CdAl3N (Pm-3m)

CdAl3N was modelled from MgSc3N (Pm-3m; itself a constructed crystal) by replacing Mg by Cd, then replacing Sc by Al.

How was it computed?
PBEsol: plane-wave DFT (our DFT code), gave the structure
HSE06: hybrid DFT (our DFT code), relaxed for itself
MACE-MPA-0: machine-learned potential, relaxed for itself
r2SCAN: meta-GGA DFT (our DFT code), relaxed for itself

Computing times, on virtual CPUs of a shared AMD EPYC server
Method | k-points | One run
PBEsol (our DFT code) | 8×8×8 | 4.7 s on 1 CPU
r2SCAN (our DFT code) | 8×8×8 | 4.4 s on 1 CPU
TM (VASP) | 8×8×8 | not given
HSE06 (our DFT code) | 8×8×8 | 84 s on 2 CPUs
HISS (our DFT code) | 8×8×8 | 1.9 min on 2 CPUs
RPA@r2SCAN (VASP) | n/a | not given
MACE-MPA-0 | n/a | under 1 s on 1 CPU
One run is the wall time to compute the 5-atom cell from scratch, at fixed geometry with those k-points, plus any analysis of its bands, orbitals and charges, which differs between methods. The RPA's time for a cell covers about twenty starts of its program, on the primitive cell and several k-meshes, which count as one run.

A machine-learned potential finds that this structure, once disturbed, distorts and gains at least 309 meV per atom. HSE06 tends to make a metal's bands too wide and its moments too large, so a GGA is often nearer to measurement. The density of states is a broadened average over interpolated bands, and can be 20% or more from the value at the Fermi level itself.

Where are the atoms?
Cubic, Pm-3m (No. 221), with a = 4.152 Å
N 1b (1/2, 1/2, 1/2)
Cd 1a (0, 0, 0)
Al 3c (0, 1/2, 1/2)

What does the calculation predict?
Property | Method and value
Formation energy (eV/atom) | PBEsol gives 0.066, HSE06 gives 0.192, MACE-MPA-0 gives −0.169, r2SCAN gives 0.135
Volume per atom (Å³) | PBEsol gives 14.32, HSE06 gives 14.23, MACE-MPA-0 gives 13.12, r2SCAN gives 13.99
Density of states at E_F (states/eV per atom) | PBEsol gives 0.60, HSE06 gives 0.45, r2SCAN gives 0.37
Highest phonon at Γ (cm⁻¹) | PBEsol gives 374, HSE06 gives 373, MACE-MPA-0 gives 660, r2SCAN gives 402

It has no band gap in PBEsol. It has none in HSE06 or HISS either. With 10×10×10 k-points in place of 8×8×8, PBEsol gives a density of states at E_F of 0.53 states/eV per atom.

What is known of its stability?
At 0 K, PBEsol finds it unstable against strain, though PBEsol in the program VASP finds no imaginary vibration at the zone centre. In PBEsol it is unstable against its elements. The RPA's numerical error is about 5 meV per atom in a crystal with a clear gap and 15 in one without, or at times three times that, so it doesn't resolve smaller differences. In RPA@r2SCAN (VASP), at the PBEsol geometry and so with some strain energy, this crystal's formation energy from the elements is 0.145 eV/atom.